Relaxed structures: P42/mnm ZnF2(100) on R-3m SrCN2(01-12)

3 cells of ZnF2(100) on 2 of SrCN2(01-12), with [01-1] along [01-1-1]; the film is strained by +2.7% and −3.2% in the plane and +0.6% along its normal. The learned potential PET-MAD placed the film on the substrate, for up to three pairs of terminations. DFT then relaxed up to 6 Å on each side of the interface, with the rest of the substrate held and the rest of the film rigid, and the same atoms of each slab alone.

The interface (12 C, 48 F, 24 N, 12 Sr and 24 Zn atoms), relaxed in r2SCAN+rVV10:
120
Lattice="0 5.533 0 -7.9044 0 0 0 0 50.4" pbc="T T F"
N -7.903 2.302 6.969
N -3.95 2.302 6.969
C -7.902 1.136 7.322
C -3.95 1.136 7.322
Sr -5.925 3.843 7.366
Sr -1.973 3.843 7.366
N -7.901 5.491 7.705
N -3.949 5.491 7.705
N -5.929 3.756 9.93
N -1.977 3.756 9.93
C -5.929 2.625 10.405
C -1.977 2.625 10.405
Sr -3.952 5.396 10.366
Sr 0.001 5.396 10.366
N -5.929 1.496 10.885
N -1.977 1.496 10.885
N -3.952 5.188 12.999
N 0 5.188 12.999
Sr -5.928 1.298 13.507
Sr -1.976 1.298 13.507
C -3.952 4.065 13.507
C 0 4.065 13.507
N -3.952 2.942 14.015
N 0 2.942 14.015
N -5.928 1.066 16.117
N -1.976 1.066 16.117
Sr -3.952 2.71 16.625
Sr 0 2.71 16.625
C -5.928 5.476 16.625
C -1.976 5.476 16.625
N -5.928 4.354 17.134
N -1.976 4.354 17.134
N -0.039 2.525 19.21
N -3.939 2.451 19.273
C -7.89 1.405 19.707
Sr -5.932 4.104 19.744
Sr -1.997 4.2 19.725
C -3.993 1.345 19.812
N -7.837 0.282 20.205
N -4.048 0.235 20.34
N -1.812 4.033 22.266
N -6.033 3.769 22.355
C -1.982 2.844 22.563
Sr -0.063 0.259 22.75
N -2.154 1.675 22.844
C -5.858 2.74 22.973
Sr -3.881 5.4 22.994
N -5.692 1.668 23.599
F -0.053 1.461 25.046
F -4.739 3.95 25.024
F -2.191 5.099 24.989
Zn -5.92 1.974 25.512
Zn -3.124 3.651 25.99
Zn -0.605 5.516 26.114
F -6.558 0.077 26.637
F -3.909 1.909 26.575
F -1.225 3.701 26.741
F -6.544 2.872 27.178
F -3.849 4.737 27.493
F -1.344 1.024 27.555
Zn -5.779 4.571 28.119
Zn -3.26 0.988 28.266
Zn -0.474 2.729 28.25
F -5.095 0.768 29.075
F -2.419 2.655 29.086
F -7.648 4.449 29.058
F -5.058 3.506 29.65
F -7.668 1.683 29.714
F -2.427 5.418 29.751
Zn -0.553 0.003 30.568
Zn -5.822 1.847 30.568
Zn -3.188 3.692 30.568
F -6.622 0.19 31.485
F -3.987 2.034 31.485
F -1.352 3.879 31.485
F -1.353 1.111 32.008
F -6.623 2.955 32.008
F -3.988 4.8 32.008
Zn -3.189 0.924 32.924
Zn -0.554 2.769 32.924
Zn -5.824 4.613 32.924
F -5.023 0.737 33.841
F -2.389 2.581 33.841
F -7.658 4.425 33.841
F -7.657 1.66 34.362
F -5.022 3.504 34.362
F -2.387 5.348 34.362
Zn -0.553 0.003 35.28
Zn -5.822 1.847 35.28
Zn -3.188 3.692 35.28
F -6.622 0.19 36.197
F -3.987 2.034 36.197
F -1.352 3.879 36.197
F -1.353 1.111 36.72
F -6.623 2.955 36.72
F -3.988 4.8 36.72
Zn -3.189 0.924 37.636
Zn -0.554 2.769 37.636
Zn -5.824 4.613 37.636
F -5.037 0.751 38.527
F -2.402 2.595 38.527
F -7.672 4.439 38.527
F -7.673 1.676 39.103
F -5.038 3.52 39.103
F -2.404 5.365 39.103
Zn -5.821 1.843 39.992
Zn -3.186 3.688 39.992
Zn -0.551 5.532 39.992
F -6.583 0.135 40.852
F -3.948 1.98 40.852
F -1.313 3.824 40.852
F -1.279 1.018 41.522
F -6.548 2.862 41.522
F -3.914 4.706 41.522
Zn -3.223 0.958 42.386
Zn -0.588 2.803 42.386
Zn -5.858 4.647 42.386
F -4.881 0.514 43.321
F -2.247 2.358 43.321
F -7.516 4.202 43.321

The strained slab of P42/mnm ZnF2(100) alone (48 F and 24 Zn atoms), relaxed in r2SCAN+rVV10:
72
Lattice="0 5.533 0 -7.9044 0 0 0 0 32" pbc="T T F"
F -7.547 1.443 6.794
F -4.913 3.288 6.794
F -2.278 5.132 6.793
Zn -0.625 0.053 7.731
Zn -5.895 1.897 7.731
Zn -3.261 3.741 7.731
F -6.569 0.094 8.581
F -3.935 1.939 8.581
F -1.3 3.783 8.581
F -1.342 1.062 9.266
F -6.611 2.906 9.265
F -3.977 4.751 9.265
Zn -3.22 0.933 10.12
Zn -0.585 2.777 10.12
Zn -5.855 4.622 10.121
F -5.074 0.769 11.004
F -2.44 2.614 11.003
F -7.709 4.458 11.004
F -7.71 1.688 11.583
F -5.074 3.532 11.583
F -2.44 5.376 11.582
Zn -0.589 0.013 12.469
Zn -5.859 1.857 12.469
Zn -3.224 3.702 12.469
F -6.658 0.2 13.386
F -4.023 2.044 13.386
F -1.389 3.889 13.386
F -1.39 1.121 13.908
F -6.659 2.965 13.908
F -4.024 4.81 13.908
Zn -3.226 0.934 14.825
Zn -0.591 2.779 14.825
Zn -5.86 4.623 14.825
F -5.06 0.746 15.742
F -2.425 2.591 15.742
F -7.694 4.435 15.742
F -7.693 1.67 16.263
F -5.059 3.514 16.263
F -2.424 5.358 16.263
Zn -0.589 0.013 17.181
Zn -5.859 1.857 17.181
Zn -3.224 3.702 17.181
F -6.658 0.2 18.098
F -4.023 2.044 18.098
F -1.389 3.889 18.098
F -1.39 1.121 18.62
F -6.659 2.965 18.62
F -4.024 4.81 18.62
Zn -3.226 0.934 19.537
Zn -0.591 2.779 19.537
Zn -5.86 4.623 19.537
F -5.073 0.761 20.428
F -2.438 2.605 20.428
F -7.708 4.449 20.428
F -7.71 1.686 21.004
F -5.075 3.53 21.004
F -2.44 5.375 21.004
Zn -0.588 0.009 21.893
Zn -5.857 1.853 21.893
Zn -3.222 3.698 21.893
F -6.619 0.145 22.753
F -3.984 1.99 22.753
F -1.35 3.834 22.753
F -1.315 1.028 23.423
F -6.585 2.872 23.423
F -3.95 4.716 23.423
Zn -3.259 0.968 24.287
Zn -0.624 2.812 24.287
Zn -5.894 4.657 24.287
F -4.918 0.523 25.222
F -2.283 2.368 25.222
F -7.552 4.212 25.222
